Relaxed point defects in BaPb2Hf2S7 (Cmc21)

Each is one defect in a periodic cell, named by the atoms that it adds and removes. Nearby atoms may have rearranged, and its site needn't be the most stable one. Unless it was free, the lattice is the bulk crystal's, which may come from another functional.

One S vacancy (Ba4Hf8Pb8S27, charge +2), loosely relaxed in r2SCAN:
47
Lattice="0 -6.9008 7.0636 0 -6.9008 -7.0636 12.5535 -3.4504 0" pbc="T T T"
S 2.399 -6.601 -5.207
S 10.354 -10.01 -5.137
Pb 7.863 -8.832 -4.105
Pb 4.663 -5.338 -3.915
Hf 9.99 -12.084 -3.76
S 0.031 -8.915 -3.685
Hf 2.559 -8.678 -3.641
S 7.552 -11.552 -3.515
S 5.011 -8.054 -3.399
Ba 0.036 -5.265 -3.357
S 9.678 -14.106 -2.243
S 2.938 -10.708 -2.176
S 9.724 -7.244 -2.25
S 2.976 -3.755 -2.185
S 10.318 -10.708 -1.56
S 2.177 -7.181 -1.604
Pb 8.001 -11.838 -0.664
Pb 4.739 -8.373 -0.599
Pb 7.9 -4.982 -0.61
Hf 9.827 -15.52 -0.193
Hf 9.992 -8.596 -0.175
S 0 -4.813 -0.17
S 12.466 -15.102 -0.133
Hf 2.207 -11.984 -0.13
Hf 2.492 -5.208 -0.097
S 7.555 -9.126 0.029
S 5.002 -5.656 0
S 7.46 -2.251 0.056
Ba 0.02 -1.688 0.173
Ba 12.552 -11.957 0.267
S 9.687 -13.455 1.282
S 2.935 -10.093 1.316
S 9.742 -6.572 1.285
S 2.862 -3.152 1.328
S 10.37 -10.051 1.934
S 2.168 -6.604 1.951
Pb 7.848 -8.86 2.908
Pb 4.752 -5.413 2.861
Hf 2.526 -8.634 3.34
Hf 9.99 -12.097 3.363
S 0.035 -8.998 3.461
S 4.997 -8.132 3.508
S 7.543 -11.565 3.596
Ba 12.514 -8.61 3.694
S 10.37 -10.637 5.473
S 2.31 -7.156 5.506
Pb 4.531 -8.754 6.344

One S vacancy (Ba4Hf8Pb8S27), relaxed in r2SCAN:
47
Lattice="0 -6.9008 7.0636 0 -6.9008 -7.0636 12.5535 -3.4504 0" pbc="T T T"
S 10.409 -10.038 -5.124
S 2.134 -6.603 -5.145
Pb 7.879 -8.872 -4.142
S 12.542 -12.458 -3.659
Hf 10.006 -12.11 -3.729
Hf 2.532 -8.678 -3.692
S 5.002 -8.162 -3.623
S 7.56 -11.558 -3.486
Ba 0.014 -5.234 -3.267
S 2.891 -3.856 -2.294
S 9.666 -14.142 -2.242
S 2.922 -10.717 -2.217
S 9.717 -7.234 -2.216
S 2.201 -7.236 -1.607
S 10.332 -10.718 -1.546
Pb 4.7 -8.4 -0.719
Pb 7.832 -4.939 -0.671
Pb 7.891 -11.885 -0.625
Hf 9.9 -15.509 -0.169
Hf 10.009 -8.624 -0.155
Hf 2.593 -5.144 -0.182
S 12.51 -15.051 -0.15
Hf 2.313 -11.962 -0.116
S 0.006 -4.875 -0.115
S 5.03 -5.731 0.014
S 7.549 -9.181 0.054
S 7.511 -2.24 0.054
Ba 12.551 -5.188 0.203
Ba 0.043 -8.476 0.301
S 9.711 -13.451 1.283
S 2.989 -10.027 1.294
S 9.676 -6.572 1.281
S 2.814 -3.127 1.267
S 2.24 -6.631 1.95
S 10.379 -10.034 1.971
Pb 4.719 -12.399 2.53
Pb 7.831 -8.9 2.931
Pb 4.716 -5.416 2.867
Hf 10.032 -12.091 3.382
S 0.04 -9.001 3.444
Hf 2.625 -8.652 3.477
S 7.563 -11.6 3.554
S 5.043 -8.026 3.747
Ba 0.043 -5.222 3.73
S 10.397 -10.642 5.481
S 2.185 -7.164 5.524
Pb 4.662 -7.956 6.711

One S vacancy (Ba4Hf8Pb8S27, charge +1, atomic moments summing to 0.4 μB), relaxed in r2SCAN:
47
Lattice="0 -6.9008 7.0636 0 -6.9008 -7.0636 12.5535 -3.4504 0" pbc="T T T"
S 2.255 -6.605 -5.192
S 10.386 -10.023 -5.14
Pb 7.871 -8.839 -4.133
Pb 4.633 -5.338 -4.119
Hf 10.009 -12.105 -3.761
S 0.024 -8.971 -3.702
Hf 2.554 -8.701 -3.679
S 7.57 -11.551 -3.525
S 5.003 -8.06 -3.514
Ba 0.035 -5.263 -3.314
S 9.671 -14.131 -2.257
S 2.913 -3.873 -2.296
S 2.95 -10.735 -2.226
S 9.734 -7.257 -2.23
S 10.335 -10.736 -1.557
S 2.193 -7.24 -1.607
Pb 7.946 -11.882 -0.669
Pb 4.733 -8.421 -0.691
Pb 7.856 -4.948 -0.62
Hf 9.866 -15.513 -0.184
S 12.493 -15.039 -0.151
Hf 10.001 -8.63 -0.166
Hf 2.259 -11.97 -0.12
Hf 2.574 -5.193 -0.149
S 0.018 -4.88 -0.131
S 7.562 -9.175 0.036
S 5.028 -5.744 -0.008
S 7.482 -2.234 0.046
Ba 12.551 -5.198 0.175
Ba 0.028 -8.469 0.306
S 2.891 -3.118 1.249
S 9.688 -13.452 1.284
S 2.959 -10.054 1.292
S 9.722 -6.589 1.275
S 2.228 -6.627 1.947
S 10.365 -10.051 1.964
Pb 7.847 -8.885 2.921
Pb 4.745 -5.425 2.861
Hf 10.01 -12.106 3.386
S 0.028 -9.017 3.445
Hf 2.57 -8.646 3.443
S 7.55 -11.582 3.606
S 5.009 -8.079 3.717
Ba 0.008 -5.2 3.711
S 10.391 -10.639 5.484
S 2.158 -7.159 5.485
Pb 4.647 -8.027 6.606

One S vacancy (Ba4Hf8Pb8S27, charge -2), loosely relaxed in r2SCAN:
47
Lattice="0 -6.9008 7.0636 0 -6.9008 -7.0636 12.5535 -3.4504 0" pbc="T T T"
S 2.206 -6.66 -5.154
S 10.444 -10.024 -5.068
Pb 7.9 -8.898 -4.191
Pb 4.698 -5.409 -4.171
Hf 10.054 -12.098 -3.686
S 0.003 -8.985 -3.709
Hf 2.54 -8.687 -3.634
S 7.568 -11.571 -3.46
S 5.03 -8.095 -3.485
Ba 0.09 -5.195 -3.248
S 9.732 -7.273 -2.252
S 9.742 -14.163 -2.233
S 2.81 -10.772 -2.238
S 2.822 -3.733 -2.152
S 2.157 -7.22 -1.575
S 10.427 -10.688 -1.548
Pb 4.679 -8.461 -0.704
Pb 7.855 -4.939 -0.657
Pb 7.894 -11.834 -0.634
Hf 9.982 -15.552 -0.152
S 0.046 -11.878 -0.249
Hf 10.067 -8.59 -0.154
Hf 2.549 -12.052 -0.088
S 12.552 -8.217 -0.113
Hf 2.542 -5.165 -0.112
S 5.042 -12.403 0.036
S 7.555 -9.127 0.024
S 5.001 -5.781 -0.011
S 7.578 -2.285 0.074
Ba 0.149 -1.602 0.153
Ba 0.043 -8.692 0.272
S 9.814 -13.502 1.311
S 9.719 -6.554 1.299
S 2.758 -10.068 1.353
S 2.836 -3.155 1.357
S 10.343 -10.04 1.958
S 2.158 -6.617 1.982
Pb 4.634 -5.325 2.822
Pb 7.865 -8.863 2.88
Hf 2.602 -8.692 3.331
Hf 10.072 -12.118 3.39
S 7.549 -11.577 3.546
S 0.04 -8.875 3.541
S 4.963 -7.997 3.601
Ba 12.549 -8.636 3.699
S 10.344 -10.717 5.507
Pb 4.103 -8.07 6.35

One S vacancy (Ba4Hf8Pb8S27, charge -1, atomic moments summing to 0.6 μB), loosely relaxed in r2SCAN:
47
Lattice="0 -6.9008 7.0636 0 -6.9008 -7.0636 12.5535 -3.4504 0" pbc="T T T"
S 10.431 -10.034 -5.081
S 2.213 -6.652 -5.143
Pb 7.885 -8.898 -4.169
Pb 4.69 -5.45 -4.162
S 12.549 -12.445 -3.702
Hf 10.047 -12.104 -3.704
Hf 2.529 -8.699 -3.653
S 7.57 -11.575 -3.468
S 5.023 -8.139 -3.483
Ba 0.081 -5.192 -3.282
S 9.723 -7.259 -2.251
S 9.725 -14.159 -2.232
S 2.813 -10.776 -2.243
S 2.825 -3.747 -2.175
S 10.42 -10.685 -1.563
S 2.17 -7.228 -1.585
Pb 4.697 -8.444 -0.686
Pb 7.888 -11.849 -0.632
Pb 7.852 -4.916 -0.622
Hf 9.96 -15.546 -0.155
S 0.052 -11.858 -0.225
Hf 10.056 -8.602 -0.172
Hf 2.554 -12.028 -0.092
S 12.548 -8.231 -0.115
Hf 2.547 -5.171 -0.136
S 5.032 -12.427 0.049
S 7.567 -9.138 0.02
S 5.007 -5.765 -0.003
S 7.573 -2.25 0.078
Ba 0.163 -1.61 0.148
Ba 0.048 -8.636 0.26
S 9.832 -13.488 1.312
S 2.784 -10.049 1.349
S 9.709 -6.56 1.286
S 2.834 -3.167 1.343
S 10.35 -10.042 1.954
S 2.164 -6.613 1.983
Pb 4.657 -5.349 2.845
Pb 7.848 -8.854 2.889
Hf 2.599 -8.681 3.342
Hf 10.037 -12.102 3.396
S 7.563 -11.57 3.559
S 0.043 -8.872 3.562
S 4.974 -8.014 3.602
Ba -0.001 -5.189 3.704
S 10.358 -10.7 5.514
Pb 4.116 -8.096 6.348
